Relaxed point defects in Cu2SiO3 (Immm)

Each is one defect in a periodic cell, named by the atoms that it adds and removes. Nearby atoms may have rearranged, and its site needn't be the most stable one. Unless it was free, the lattice is the bulk crystal's, which may come from another functional.

One Cu vacancy (Cu31O48Si16, charge -1), relaxed in r2SCAN:
95
Lattice="3.9862 -6.098 8.2965 -3.9862 -6.098 -8.2965 11.9586 -6.098 -8.2965" pbc="T T T"
Cu 9.395 -13.959 -12.438
Cu 6.596 -10.391 -12.414
Cu 9.399 -10.433 -12.441
O 9.456 -14.013 -10.569
O 6.487 -10.369 -10.551
O 9.454 -10.37 -10.573
O 2.407 -7.908 -10.64
O 5.557 -7.909 -10.643
O 10.379 -7.908 -10.648
Cu 6.588 -12.196 -10.481
Cu 9.345 -12.191 -10.47
Si 10.435 -15.072 -9.833
O 3.984 -9.887 -9.826
Si 2.466 -9.305 -9.818
Si 5.506 -9.309 -9.828
Si 10.435 -9.312 -9.838
O 9.957 -15.315 -8.305
O 1.999 -9.057 -8.291
O 5.978 -9.057 -8.301
O 9.957 -9.073 -8.309
Si 10.458 -15.092 -6.78
O 11.968 -14.514 -6.771
O 3.99 -9.888 -6.767
O 11.967 -9.881 -6.774
Si 2.468 -9.309 -6.763
Si 5.508 -9.309 -6.776
Si 10.455 -9.306 -6.786
Cu 6.6 -12.196 -6.123
Cu 9.393 -12.198 -6.129
O 9.469 -10.378 -6.052
Cu 2.59 -6.1 -6.055
Cu 5.375 -6.101 -6.058
Cu 10.475 -6.103 -6.057
O 10.349 -16.485 -5.963
O 6.496 -14.026 -6.047
O 9.469 -14.019 -6.05
O 1.495 -10.371 -6.03
O 6.492 -10.369 -6.044
O 5.571 -7.914 -5.953
O 10.341 -7.915 -5.967
O -2.421 -7.87 -5.936
O 2.418 -7.911 -5.946
Cu 6.567 -14.012 -4.191
Cu 9.412 -14.03 -4.198
Cu 1.399 -10.376 -4.173
Cu 6.565 -10.366 -4.188
Cu 9.421 -10.372 -4.201
Cu 2.541 -7.916 -4.095
Cu 5.397 -7.929 -4.108
Cu 10.577 -7.912 -4.125
Cu 2.561 -4.271 -4.097
Cu 5.397 -4.282 -4.106
O 14.364 -10.375 -2.35
Cu 14.553 -12.19 -2.255
O 1.589 -10.381 -2.331
O 6.392 -10.381 -2.341
O 9.55 -10.383 -2.349
O 5.471 -7.925 -2.252
O 10.473 -7.924 -2.261
O 5.468 -4.268 -2.251
O 1.581 -1.813 -2.334
Cu 1.399 -12.194 -2.225
Cu 6.589 -12.193 -2.239
Cu 9.37 -12.194 -2.247
O 2.495 -7.92 -2.244
Cu 2.578 -6.096 -2.164
Cu 5.361 -6.097 -2.172
O 2.498 -4.271 -2.245
Si 1.518 -8.989 -1.495
Si 6.454 -8.984 -1.519
Si 9.495 -8.984 -1.533
O 0.001 -8.405 -1.534
O 7.973 -8.406 -1.531
O -0.001 -3.788 -1.536
Si 1.517 -3.205 -1.497
O 2.001 -9.232 0.015
O 5.985 -9.233 0.006
O 9.964 -9.24 -0.005
O 2 -2.967 0.015
Si 6.457 -8.986 1.534
Si 9.497 -8.989 1.521
O 7.979 -8.406 1.529
Si 1.53 -9.051 1.57
Si 1.529 -3.149 1.569
O 2.51 -7.921 2.24
Cu 2.572 -6.101 2.155
Cu 5.358 -6.098 2.183
O 2.506 -4.281 2.241
O 6.413 -10.385 2.349
O 9.557 -10.386 2.344
O 5.481 -7.924 2.262
O 1.568 -10.43 2.358
Cu 2.563 -7.937 4.092
Cu 5.372 -7.914 4.119
Cu 2.563 -4.247 4.093

One interstitial O atom (Cu32O49Si16, charge -2), loosely relaxed in r2SCAN:
97
Lattice="3.9862 -6.098 8.2965 -3.9862 -6.098 -8.2965 11.9586 -6.098 -8.2965" pbc="T T T"
Cu 9.373 -14.006 -12.441
Cu 6.52 -10.358 -12.432
Cu 9.363 -10.352 -12.442
O 9.444 -13.998 -10.583
O 6.392 -10.382 -10.597
O 9.429 -10.339 -10.582
O 10.379 -7.891 -10.607
O 2.102 -7.778 -10.57
Cu 6.458 -12.207 -10.488
Cu 9.297 -12.17 -10.524
O 5.896 -7.78 -10.542
O 3.988 -9.567 -9.88
Si 2.399 -9.209 -9.858
Si 10.423 -15.036 -9.815
Si 10.427 -9.31 -9.82
Si 5.567 -9.202 -9.819
O 9.955 -15.216 -8.278
O 1.892 -9.207 -8.316
O 6.08 -9.211 -8.287
O 9.965 -9.118 -8.282
Cu 2.805 -6.275 -7.049
Cu 5.159 -6.286 -7.047
O 11.976 -14.464 -6.763
O 11.969 -9.899 -6.756
Si 2.405 -9.196 -6.785
Si 10.45 -15.036 -6.745
O 3.983 -9.564 -6.722
Si 10.442 -9.325 -6.746
Si 5.572 -9.206 -6.747
Cu 6.467 -12.205 -6.083
O 2.081 -7.775 -6.06
Cu -2.582 -6.073 -6.106
Cu 10.575 -6.091 -6.077
O 10.419 -16.471 -5.993
O 6.397 -14.026 -5.97
Cu 9.323 -12.185 -6.045
O 1.58 -10.372 -6
O 6.388 -10.38 -5.97
O 9.473 -10.362 -5.973
O -2.408 -7.893 -6
O 10.405 -7.904 -5.97
O 5.87 -7.774 -6.037
O 5.749 -4.417 -6.009
O 9.498 -14.007 -5.936
Cu 1.46 -10.342 -4.165
Cu 2.34 -7.784 -4.232
Cu 5.664 -7.815 -4.194
Cu 2.431 -4.361 -4.206
Cu 5.582 -4.371 -4.195
Cu 6.287 -13.915 -4.117
Cu 9.625 -13.877 -4.071
Cu 6.382 -10.45 -4.115
Cu 9.551 -10.458 -4.099
Cu 10.509 -7.947 -4.11
O 2.464 -7.908 -2.367
O 6.212 -10.513 -2.301
O 9.772 -10.499 -2.29
O 1.55 -10.372 -2.309
O 14.353 -10.355 -2.309
O 5.561 -7.933 -2.341
O 10.415 -7.927 -2.269
Cu 2.634 -6.086 -2.263
O 2.487 -4.262 -2.331
O 5.572 -4.288 -2.339
O 1.55 -1.807 -2.334
Cu 1.394 -12.188 -2.234
Cu 14.548 -12.171 -2.201
Cu 5.491 -6.114 -2.227
Si 6.422 -9.098 -1.557
Si 1.514 -8.937 -1.559
O 7.979 -8.614 -1.558
Si 1.513 -3.229 -1.56
Si 9.529 -9.102 -1.516
O -0.013 -8.366 -1.543
O -0.015 -3.801 -1.549
Cu 6.807 -12.381 -1.275
Cu 9.164 -12.375 -1.263
O 7.976 -11.498 -0.011
O 10.06 -9.15 0.014
O 2.01 -9.121 -0.027
O 5.887 -9.145 -0.023
O 1.992 -3.023 -0.024
Si 6.417 -9.099 1.507
Si 9.524 -9.098 1.547
Si 1.54 -8.938 1.51
O 7.967 -8.612 1.548
Si 1.528 -3.214 1.512
Cu 2.667 -6.074 2.206
Cu 5.502 -6.097 2.194
O 6.184 -10.499 2.28
O 1.597 -10.356 2.299
O 2.523 -7.902 2.274
O 5.538 -7.919 2.261
O 2.525 -4.244 2.272
Cu 2.594 -7.902 4.132
Cu 5.451 -7.945 4.102
Cu 2.576 -4.253 4.132

One interstitial O atom (Cu32O49Si16, charge -1, atomic moments summing to 1 μB), relaxed in r2SCAN:
97
Lattice="3.9862 -6.098 8.2965 -3.9862 -6.098 -8.2965 11.9586 -6.098 -8.2965" pbc="T T T"
Cu 9.368 -14.007 -12.443
Cu 6.532 -10.364 -12.437
Cu 9.374 -10.35 -12.448
O 9.44 -13.992 -10.585
O 6.396 -10.379 -10.599
O 9.426 -10.335 -10.586
O 10.378 -7.89 -10.602
Cu 6.458 -12.213 -10.496
Cu 9.307 -12.164 -10.525
O 2.154 -7.769 -10.548
O 5.845 -7.762 -10.512
O 3.992 -9.585 -9.867
Si 2.408 -9.223 -9.854
Si 10.419 -15.03 -9.813
Si 10.426 -9.311 -9.819
Si 5.569 -9.214 -9.819
O 9.944 -15.2 -8.274
O 1.9 -9.181 -8.317
O 6.075 -9.188 -8.285
O 9.958 -9.132 -8.279
Cu 2.745 -6.181 -7.05
Cu 5.212 -6.183 -7.024
O 11.979 -14.465 -6.764
O 11.97 -9.901 -6.752
Si 2.407 -9.21 -6.784
Si 10.455 -15.038 -6.745
O 3.983 -9.586 -6.736
Si 10.443 -9.332 -6.745
Si 5.567 -9.222 -6.748
Cu 6.474 -12.228 -6.051
O 2.138 -7.759 -6.087
O 5.819 -7.765 -6.06
Cu -2.569 -6.072 -6.109
Cu 10.581 -6.096 -6.085
O 10.418 -16.474 -5.995
Cu 9.341 -12.195 -6.026
O 1.577 -10.375 -6.005
O 6.382 -10.389 -5.963
O 9.475 -10.37 -5.961
O -2.408 -7.892 -6.002
O 10.393 -7.909 -5.969
O 5.689 -4.444 -6.022
O 6.398 -14.061 -5.948
O 9.506 -14.014 -5.918
Cu 1.46 -10.353 -4.167
Cu 2.363 -7.79 -4.248
Cu 5.643 -7.821 -4.213
Cu 2.453 -4.373 -4.219
Cu 5.555 -4.384 -4.192
Cu 6.318 -13.936 -4.097
Cu 9.624 -13.878 -4.056
Cu 6.39 -10.467 -4.111
Cu 9.512 -10.472 -4.09
Cu 10.499 -7.95 -4.114
O 5.564 -7.956 -2.361
O 2.46 -7.911 -2.384
O 6.266 -10.537 -2.282
O 9.713 -10.524 -2.264
O 1.554 -10.372 -2.314
O 14.343 -10.353 -2.301
O 10.417 -7.946 -2.272
Cu 2.617 -6.09 -2.279
O 2.482 -4.266 -2.347
O 5.573 -4.289 -2.34
O 1.561 -1.809 -2.337
Cu 1.391 -12.19 -2.23
Cu 14.541 -12.169 -2.192
Cu 5.479 -6.124 -2.242
Si 6.431 -9.092 -1.557
Si 1.51 -8.937 -1.561
O -0.015 -3.802 -1.554
Si 1.512 -3.232 -1.562
Si 9.528 -9.096 -1.51
O 7.982 -8.601 -1.547
O -0.015 -8.367 -1.544
Cu 6.755 -12.285 -1.299
Cu 9.219 -12.277 -1.269
O 7.974 -11.505 -0.012
O 5.888 -9.168 -0.03
O 10.057 -9.176 0.02
O 2.02 -9.107 -0.032
O 1.998 -3.036 -0.027
Si 6.419 -9.094 1.5
Si 9.514 -9.098 1.547
Si 1.546 -8.934 1.507
O 7.965 -8.601 1.535
Si 1.529 -3.215 1.512
Cu 2.644 -6.067 2.214
Cu 5.492 -6.109 2.194
O 6.239 -10.525 2.251
O 1.609 -10.354 2.293
O 2.525 -7.896 2.278
O 5.532 -7.942 2.26
O 2.527 -4.239 2.28
Cu 2.595 -7.901 4.137
Cu 5.455 -7.945 4.103
Cu 2.575 -4.251 4.141

One interstitial Cu atom (Cu33O48Si16, charge +1), relaxed in r2SCAN:
97
Lattice="3.9862 -6.098 8.2965 -3.9862 -6.098 -8.2965 11.9586 -6.098 -8.2965" pbc="T T T"
Cu 9.401 -14.014 -12.358
Cu 6.553 -10.413 -12.374
Cu 9.397 -10.393 -12.365
O 2.404 -7.91 -10.682
O 5.586 -7.927 -10.696
O 10.35 -7.922 -10.657
O 9.457 -14.017 -10.495
O 6.477 -10.402 -10.524
O 9.459 -10.394 -10.506
Cu 6.617 -12.212 -10.312
Cu 9.339 -12.204 -10.292
Si 10.452 -15.115 -9.806
O 3.98 -9.87 -9.844
Si 2.456 -9.295 -9.833
Si 5.497 -9.298 -9.833
Si 10.44 -9.295 -9.805
O 9.957 -15.382 -8.288
Cu 7.97 -12.761 -8.295
O 1.997 -9.02 -8.308
O 5.98 -9.02 -8.319
O 9.967 -9.02 -8.283
Si 10.453 -15.126 -6.771
O 11.963 -14.542 -6.763
O 3.99 -9.878 -6.796
O 11.964 -9.87 -6.756
Si 2.469 -9.296 -6.785
Si 5.504 -9.297 -6.798
Si 10.447 -9.3 -6.768
Cu 6.609 -12.213 -6.295
Cu 9.348 -12.216 -6.293
O 6.506 -14.026 -6.093
O 9.453 -14.029 -6.092
O 1.497 -10.373 -6.062
O 6.481 -10.399 -6.097
O 9.471 -10.405 -6.073
Cu 2.585 -6.103 -6.053
Cu -2.58 -6.105 -6.031
Cu 5.374 -6.11 -6.038
Cu 10.562 -6.118 -6.037
O 10.364 -16.499 -5.919
O -2.401 -7.915 -5.909
O 2.415 -7.912 -5.943
O 5.59 -7.927 -5.942
O 10.352 -7.929 -5.907
Cu 6.561 -14.014 -4.229
Cu 9.379 -14.013 -4.237
Cu 1.447 -10.383 -4.207
Cu 6.539 -10.39 -4.239
Cu 9.41 -10.399 -4.221
Cu 2.547 -7.915 -4.094
Cu 5.402 -7.935 -4.102
Cu 10.54 -7.915 -4.069
Cu 2.583 -4.279 -4.096
Cu 5.396 -4.285 -4.099
O 1.584 -10.389 -2.359
O 6.4 -10.385 -2.391
O 9.587 -10.397 -2.38
O 14.353 -10.387 -2.359
O 1.556 -1.814 -2.362
Cu 6.566 -12.197 -2.27
Cu 9.38 -12.21 -2.274
Cu 14.55 -12.204 -2.255
O 5.481 -7.927 -2.25
Cu 1.398 -12.198 -2.248
O 2.493 -7.923 -2.237
O 10.491 -7.927 -2.214
Cu 2.581 -6.097 -2.16
Cu 5.363 -6.099 -2.163
O 2.493 -4.272 -2.241
O 5.457 -4.268 -2.248
Si 1.529 -9.006 -1.517
Si 6.455 -9.005 -1.538
Si 9.496 -9.024 -1.528
O 0.002 -8.431 -1.503
O 7.986 -8.442 -1.537
O -0.005 -3.782 -1.507
Si 1.516 -3.198 -1.519
O 1.995 -9.281 0.008
O 5.994 -9.276 -0.014
O 9.994 -9.281 -0.011
O 1.987 -2.925 0.005
Si 1.534 -9.009 1.533
Si 6.463 -9.004 1.511
Si 9.496 -9.022 1.508
O 7.99 -8.43 1.497
Si 1.531 -3.198 1.531
O 2.508 -7.93 2.245
O 5.491 -7.926 2.23
Cu 2.61 -6.1 2.163
Cu 5.394 -6.1 2.155
O 2.512 -4.271 2.244
O 1.584 -10.392 2.383
O 6.417 -10.388 2.352
O 9.581 -10.392 2.358
Cu 2.57 -7.922 4.097
Cu 5.398 -7.924 4.085
Cu 2.576 -4.274 4.096

One interstitial Si atom (Cu32O48Si17, charge +2), relaxed in r2SCAN:
97
Lattice="3.9862 -6.098 8.2965 -3.9862 -6.098 -8.2965 11.9586 -6.098 -8.2965" pbc="T T T"
Cu 9.4 -14.03 -12.422
Cu 6.566 -10.36 -12.427
Cu 9.395 -10.358 -12.416
O 9.455 -14.011 -10.572
O 6.477 -10.359 -10.576
O 9.438 -10.362 -10.563
O 5.634 -7.859 -10.616
O 10.364 -7.903 -10.637
O 2.326 -7.847 -10.631
Cu 6.583 -12.186 -10.48
Cu 9.352 -12.187 -10.48
O 3.979 -9.797 -9.867
Si 10.435 -15.069 -9.823
Si 2.44 -9.279 -9.844
Si 5.522 -9.293 -9.832
Si 10.424 -9.305 -9.818
O 9.946 -15.284 -8.297
O 5.983 -9.063 -8.3
O 9.943 -9.083 -8.29
O 1.992 -9.048 -8.308
Si 10.453 -15.067 -6.778
O 11.974 -14.498 -6.776
O 11.967 -9.88 -6.769
Si 2.449 -9.289 -6.777
Si 5.531 -9.291 -6.767
Si 10.448 -9.306 -6.771
O 3.99 -9.8 -6.74
Cu 5.346 -6.091 -6.498
Cu 2.618 -6.085 -6.433
Cu 6.605 -12.192 -6.116
Cu 9.393 -12.184 -6.105
Cu -2.585 -6.093 -6.074
Cu 10.559 -6.089 -6.088
O 10.387 -16.473 -5.969
O 6.497 -14.021 -6.016
O 9.483 -14.005 -6.013
O 1.496 -10.358 -6.033
O 6.484 -10.365 -6.02
O 9.477 -10.365 -6.003
O -2.392 -7.906 -5.968
O 2.339 -7.857 -5.987
O 5.651 -7.861 -5.977
O 10.379 -7.901 -5.961
Cu 6.528 -13.969 -4.166
Cu 9.469 -13.985 -4.163
Cu 1.438 -10.364 -4.182
Cu 6.499 -10.377 -4.171
Cu 9.466 -10.387 -4.152
Cu 2.499 -7.882 -4.146
Cu 5.475 -7.897 -4.143
Cu 10.541 -7.916 -4.123
Cu 2.48 -4.295 -4.146
Cu 5.417 -4.29 -4.14
O 1.591 -10.378 -2.343
O 6.317 -10.405 -2.337
O 9.622 -10.416 -2.311
O 14.36 -10.374 -2.344
O 2.49 -7.913 -2.297
O 5.48 -7.906 -2.293
O 10.475 -7.917 -2.272
O 2.473 -4.273 -2.295
O 5.463 -4.249 -2.29
O 1.568 -1.806 -2.344
Cu 1.4 -12.189 -2.223
Cu 14.553 -12.188 -2.24
Cu 2.563 -6.093 -2.195
Cu 5.351 -6.078 -2.198
Cu 9.341 -12.188 -1.867
Cu 6.61 -12.172 -1.81
O 7.976 -8.464 -1.574
Si 1.519 -8.974 -1.531
Si 6.436 -8.976 -1.545
Si 9.514 -8.98 -1.53
O 0 -8.402 -1.534
O -0.015 -3.784 -1.531
Si 1.504 -3.21 -1.531
Si 7.972 -12.182 -0.004
O 2.022 -9.197 -0.012
O 5.987 -9.205 -0.01
O 9.964 -9.218 0.004
O 2.013 -2.992 -0.014
Si 1.535 -8.976 1.515
Si 6.438 -8.977 1.524
Si 9.516 -8.987 1.539
Si 1.531 -3.212 1.514
O 7.979 -8.466 1.566
Cu 2.616 -6.095 2.174
Cu 5.38 -6.088 2.17
O 1.596 -10.378 2.334
O 6.325 -10.412 2.307
O 9.626 -10.419 2.325
O 2.519 -7.919 2.262
O 5.475 -7.915 2.264
O 2.516 -4.271 2.258
Cu 2.562 -7.928 4.113
Cu 5.38 -7.913 4.115
Cu 2.57 -4.251 4.109

One interstitial Si atom (Cu32O48Si17, charge +1, atomic moments summing to 0.8 μB), relaxed in r2SCAN:
97
Lattice="3.9862 -6.098 8.2965 -3.9862 -6.098 -8.2965 11.9586 -6.098 -8.2965" pbc="T T T"
Cu 9.385 -14.014 -12.423
Cu 6.565 -10.366 -12.426
Cu 9.38 -10.371 -12.418
O 9.447 -14.011 -10.568
O 6.459 -10.362 -10.572
O 9.432 -10.36 -10.561
O 5.644 -7.863 -10.628
O 10.365 -7.9 -10.636
O 2.267 -7.847 -10.65
Cu 6.561 -12.189 -10.477
Cu 9.342 -12.187 -10.475
O 3.966 -9.768 -9.872
Si 10.43 -15.067 -9.827
Si 2.42 -9.262 -9.849
Si 5.514 -9.284 -9.831
Si 10.42 -9.303 -9.824
O 9.95 -15.284 -8.298
O 5.984 -9.051 -8.302
O 9.947 -9.077 -8.293
O 1.987 -9.04 -8.305
Si 10.458 -15.064 -6.78
O 11.978 -14.492 -6.78
O 11.969 -9.877 -6.773
Si 2.456 -9.277 -6.777
Si 5.55 -9.267 -6.758
Si 10.451 -9.3 -6.774
O 4.003 -9.767 -6.735
Cu 5.307 -6.089 -6.543
Cu 2.614 -6.084 -6.396
Cu 6.601 -12.189 -6.123
Cu 9.395 -12.18 -6.113
Cu -2.584 -6.089 -6.085
Cu 10.572 -6.084 -6.092
O 10.393 -16.468 -5.973
O 6.505 -14.014 -6.033
O 9.488 -14.001 -6.023
O 1.514 -10.36 -6.039
O 6.494 -10.365 -6.035
O 9.481 -10.361 -6.013
O -2.392 -7.902 -5.973
O 2.325 -7.855 -5.98
O 5.704 -7.855 -5.952
O 10.384 -7.895 -5.967
Cu 6.489 -13.963 -4.179
Cu 9.465 -13.982 -4.174
Cu 1.441 -10.37 -4.186
Cu 6.478 -10.401 -4.18
Cu 9.462 -10.395 -4.163
Cu 2.498 -7.873 -4.14
Cu 5.489 -7.89 -4.124
Cu 10.534 -7.907 -4.123
Cu 2.488 -4.294 -4.138
Cu 5.469 -4.308 -4.121
O 6.263 -10.424 -2.352
O 1.586 -10.375 -2.343
O 9.634 -10.421 -2.323
O 14.358 -10.374 -2.338
O 2.483 -7.909 -2.29
O 5.467 -7.913 -2.272
O 10.455 -7.918 -2.269
O 2.47 -4.269 -2.288
O 5.455 -4.262 -2.268
O 1.564 -1.803 -2.341
Cu 1.399 -12.186 -2.225
Cu 14.556 -12.186 -2.23
Cu 2.562 -6.089 -2.19
Cu 5.358 -6.089 -2.181
Cu 9.341 -12.193 -1.907
Cu 6.653 -12.186 -1.742
Si 6.416 -9.008 -1.551
O 7.962 -8.503 -1.576
Si 1.514 -8.973 -1.532
Si 9.507 -8.996 -1.53
O -0.005 -8.398 -1.534
O -0.018 -3.782 -1.531
Si 1.5 -3.206 -1.531
Si 7.976 -12.184 0.001
O 2.016 -9.198 -0.013
O 5.981 -9.223 -0.008
O 9.97 -9.231 0
O 2.009 -2.989 -0.014
Si 1.539 -8.973 1.516
Si 6.446 -8.988 1.521
Si 9.538 -9.009 1.545
Si 1.534 -3.209 1.517
O 7.993 -8.499 1.567
Cu 2.621 -6.092 2.171
Cu 5.401 -6.089 2.167
O 1.595 -10.375 2.329
O 6.316 -10.411 2.317
O 9.689 -10.422 2.35
O 2.525 -7.918 2.255
O 5.494 -7.915 2.26
O 2.518 -4.267 2.256
Cu 2.575 -7.913 4.11
Cu 5.385 -7.905 4.113
Cu 2.576 -4.262 4.112

O in place of one Cu atom (Cu31O49Si16, charge -1, atomic moments summing to 2 μB), loosely relaxed in r2SCAN:
96
Lattice="3.9862 -6.098 8.2965 -3.9862 -6.098 -8.2965 11.9586 -6.098 -8.2965" pbc="T T T"
Cu 9.409 -13.969 -12.376
O 8.467 -12.195 -12.446
Cu 6.443 -10.397 -12.396
Cu 9.408 -10.428 -12.374
Cu 7.484 -12.187 -10.813
O 6.433 -10.476 -10.553
O 2.393 -7.909 -10.6
O 5.58 -7.921 -10.585
O 10.426 -7.912 -10.581
O 9.423 -14.033 -10.544
O 9.431 -10.373 -10.54
Si 10.401 -15.044 -9.814
O 3.982 -9.881 -9.793
Si 5.532 -9.367 -9.823
Si 10.412 -9.363 -9.814
Si 2.467 -9.32 -9.801
O 9.961 -15.295 -8.27
O 1.965 -9.115 -8.274
O 6.012 -9.128 -8.289
O 9.972 -9.095 -8.273
Si 10.437 -15.076 -6.752
O 3.992 -9.893 -6.754
Si 2.469 -9.327 -6.752
Si 5.519 -9.325 -6.768
Si 10.444 -9.308 -6.753
O 11.967 -14.515 -6.721
O 11.97 -9.877 -6.718
Cu 6.617 -12.195 -6.074
Cu -2.672 -6.1 -6.122
Cu 2.589 -6.103 -6.07
Cu 5.376 -6.098 -6.071
Cu 10.513 -6.089 -6.126
O 10.342 -16.476 -5.952
O 6.493 -14.022 -6
O 9.472 -14.011 -5.992
Cu 9.397 -12.192 -6.046
O 1.5 -10.376 -5.982
O 6.495 -10.369 -6.002
O 9.48 -10.373 -5.993
O -2.335 -7.918 -5.96
O 2.404 -7.914 -5.96
O 5.565 -7.913 -5.965
O 10.347 -7.903 -5.961
Cu 6.575 -10.369 -4.151
Cu 6.572 -14.021 -4.149
Cu 9.398 -14.037 -4.137
Cu 1.421 -10.379 -4.127
Cu 9.434 -10.351 -4.139
Cu 2.546 -7.918 -4.11
Cu 5.4 -7.931 -4.115
Cu 10.418 -7.887 -4.107
Cu 2.575 -4.285 -4.114
Cu 5.398 -4.277 -4.117
O 1.601 -10.388 -2.282
O 6.386 -10.386 -2.304
O 9.577 -10.359 -2.29
O 14.399 -10.401 -2.278
O 2.486 -7.923 -2.263
O 5.468 -7.927 -2.259
O 10.41 -7.798 -2.263
O 2.5 -4.28 -2.265
O 5.474 -4.273 -2.262
O 1.604 -1.817 -2.283
Cu 1.409 -12.201 -2.152
Cu 6.6 -12.197 -2.194
Cu 9.398 -12.188 -2.182
Cu 14.594 -12.206 -2.188
Cu 2.572 -6.102 -2.179
Cu 5.36 -6.1 -2.179
Si 1.503 -8.969 -1.497
Si 6.453 -8.976 -1.505
Si 9.518 -8.913 -1.529
O -0.008 -8.405 -1.507
O 7.965 -8.407 -1.5
O 0.004 -3.806 -1.505
Si 1.513 -3.237 -1.498
O 2.02 -9.156 0.023
O 5.954 -9.184 0.023
O 9.996 -9.155 0.005
O 2.028 -3.054 0.023
Si 6.457 -8.974 1.544
Si 9.505 -8.968 1.528
O 7.978 -8.4 1.544
Si 1.533 -8.978 1.555
Si 1.538 -3.225 1.555
Cu 5.378 -6.102 2.247
O 1.646 -10.382 2.338
O 6.403 -10.388 2.334
O 9.555 -10.381 2.329
O 2.501 -7.923 2.323
O 5.484 -7.927 2.312
Cu 2.589 -6.104 2.285
O 2.499 -4.285 2.326
Cu 2.528 -7.994 4.176
Cu 5.403 -7.925 4.168
Cu 2.509 -4.215 4.179

O in place of one Cu atom (Cu31O49Si16, charge -3), loosely relaxed in r2SCAN:
96
Lattice="3.9862 -6.098 8.2965 -3.9862 -6.098 -8.2965 11.9586 -6.098 -8.2965" pbc="T T T"
Cu 9.168 -11.993 -13.682
O 9.198 -10.021 -13.122
Cu 9.817 -14.152 -12.475
Cu 7.534 -13.249 -12.35
Cu 7.735 -10.584 -12.114
Cu 9.162 -12.277 -10.816
O 9.567 -14.222 -10.661
O 6.383 -10.338 -10.687
O 10.128 -8.204 -10.598
O 2.334 -7.828 -10.648
Cu 6.458 -12.151 -10.486
Si 10.485 -15.284 -9.863
O 3.917 -9.823 -9.879
Si 5.458 -9.275 -9.949
O 9.373 -10.698 -9.817
Si 2.41 -9.233 -9.838
Si 10.332 -9.473 -9.584
O 9.914 -15.459 -8.361
O 5.916 -8.985 -8.406
O 1.964 -9.014 -8.297
O 10.153 -8.799 -8.096
Si 5.505 -9.24 -6.863
Si 10.371 -15.227 -6.802
O 11.951 -14.935 -6.803
O 3.985 -9.824 -6.805
Si 2.461 -9.247 -6.772
Si 10.566 -9.117 -6.57
O 12.07 -9.735 -6.535
O 9.565 -13.909 -6.205
Cu 6.656 -12.127 -6.181
Cu 9.528 -12.09 -6.202
O 6.448 -13.955 -6.07
O 6.5 -10.289 -6.124
Cu 2.571 -6.018 -6.101
Cu 5.356 -6.025 -6.103
O 1.501 -10.285 -5.992
O 9.548 -10.27 -5.992
O -1.877 -8.033 -5.966
O 2.439 -7.832 -5.985
O 5.573 -7.842 -6.036
O 9.897 -16.432 -5.868
Cu 10.34 -5.983 -5.834
O 10.447 -7.822 -5.626
Cu 9.389 -13.959 -4.353
Cu 6.543 -13.934 -4.21
Cu 9.375 -10.355 -4.166
Cu 6.555 -10.295 -4.249
Cu 5.378 -7.859 -4.18
Cu 2.436 -4.203 -4.161
Cu 1.502 -10.361 -4.117
Cu 2.522 -7.881 -4.129
Cu 5.303 -4.194 -4.112
O 9.46 -13.978 -2.485
Cu 14.538 -12.496 -2.362
O 6.327 -10.294 -2.385
Cu 9.295 -12.169 -2.307
Cu 6.534 -12.107 -2.265
O 14.474 -10.632 -2.342
O 1.807 -10.406 -2.288
O 9.483 -10.351 -2.323
O 2.47 -7.893 -2.295
O 10.429 -7.875 -2.297
O 5.449 -7.837 -2.323
O 2.394 -4.256 -2.326
O 5.381 -4.181 -2.256
Cu 2.495 -6.076 -2.228
Cu 5.274 -6.016 -2.217
O 1.417 -1.831 -2.24
Cu 1.437 -12.197 -2.13
Si 6.413 -8.895 -1.558
Si 9.469 -8.908 -1.57
O 0.036 -8.595 -1.561
O 7.932 -8.342 -1.565
Si 1.427 -3.256 -1.464
Si 1.602 -9.007 -1.439
O -0.058 -3.873 -1.403
O 9.88 -9.189 -0.016
O 5.931 -9.087 -0.025
O 2.055 -3.17 0.02
O 2.099 -9.011 0.052
O 1.677 -11.1 1.298
Si 6.382 -8.875 1.521
Si 9.431 -8.909 1.504
O 7.916 -8.313 1.528
Si 1.519 -9.514 1.634
Si 1.704 -3.317 1.606
Cu 2.545 -6.485 2.249
O 2.496 -4.615 2.227
O 6.337 -10.306 2.284
O 9.469 -10.304 2.341
O 2.534 -8.319 2.326
O 5.435 -7.841 2.311
Cu 5.281 -6.018 2.258
Cu 2.652 -4.543 4.093
Cu 2.324 -8.406 4.152
Cu 5.022 -7.847 4.184
